Relaxed structures from a DFT study of gaseous ReMe3; name: trimethylrhenium

They can include metastable forms and fragments. An ion may have rearranged or come apart. Learned potentials proposed many of the starting structures.

The neutral form of ReMe3 (3 C, 9 H and 1 Re atoms, triplet), relaxed in ωB97X-D3(BJ):
13
pbc="F F F"
Re -0.095 0.087 -0.339
C -1.756 -0.696 0.545
H -1.57 -0.993 1.592
H -2.114 -1.572 -0.027
H -2.549 0.077 0.512
C 0.425 1.915 0.405
H -0.429 2.585 0.165
H 1.312 2.304 -0.128
H 0.62 1.932 1.49
C 1.345 -1.236 -0.927
H 1.799 -1.876 -0.155
H 0.868 -1.872 -1.706
H 2.145 -0.655 -1.428

The cation of ReMe3 (3 C, 9 H and 1 Re atoms, charge +1, quartet), relaxed in ωB97X-D3(BJ):
13
pbc="F F F"
Re 0.46 -0.434 -0.057
C 1.227 1.351 -0.604
H 2.085 1.583 0.057
H 0.476 2.157 -0.531
H 1.587 1.272 -1.648
C -0.131 -0.411 1.873
H 0.744 -0.16 2.505
H -0.934 0.326 2.045
H -0.492 -1.422 2.142
C -1.054 -0.98 -1.275
H -1.893 -0.264 -1.228
H -1.407 -1.985 -0.969
H -0.668 -1.033 -2.311

The anion of ReMe3 (3 C, 9 H and 1 Re atoms, charge -1, quartet), relaxed in ωB97X-D3(BJ):
13
pbc="F F F"
Re 0.239 -0.199 -0.18
C -1.683 -0.339 0.701
H -1.64 -0.112 1.787
H -2.118 -1.352 0.589
H -2.387 0.381 0.233
C 0.12 1.82 0.525
H -0.748 2.351 0.079
H 1.026 2.409 0.277
H 0 1.853 1.629
C 1.582 -1.547 -1.257
H 1.936 -2.419 -0.671
H 1.193 -1.914 -2.227
H 2.481 -0.932 -1.486
